Relaxed structures from a DFT study of the gas-phase oxidative addition RhCl(PF3) + SiH2Cl2 → RhH(SiHCl2)Cl(PF3)

They can include metastable forms and fragments. Learned potentials proposed many of the starting structures.

A free molecule (3 Cl, 3 F, 2 H, 1 P, 1 Rh and 1 Si atoms, singlet), relaxed in ωB97X-D3(BJ):
11
pbc="F F F"
Rh 0.802 -0.942 -0.24
Cl 0.498 -3.005 -1.079
Cl -2.076 -1.266 1.443
Si -1.4 -0.567 -0.357
H -2.092 -1.257 -1.453
Cl -1.928 1.41 -0.507
F 2.626 1.115 1.279
P 1.194 0.965 0.68
F 0.37 1.426 1.911
F 1.153 2.264 -0.162
H 0.852 -0.142 -1.514

An intermediate (3 Cl, 3 F, 2 H, 1 P, 1 Rh and 1 Si atoms, triplet), relaxed in ωB97X-D3(BJ):
11
pbc="F F F"
Rh 0.673 -0.331 0.938
Cl 2.701 0.56 1.631
F -1.1 -3.055 0.475
P -1.188 -1.507 0.639
F -2.332 -1.445 1.697
F -2.034 -1.183 -0.631
Cl -0.238 1.544 -2.631
Si 0.819 1.368 -0.901
H 2.069 2.121 -0.992
H 1.017 -0.182 -0.834
Cl -0.387 2.111 0.61
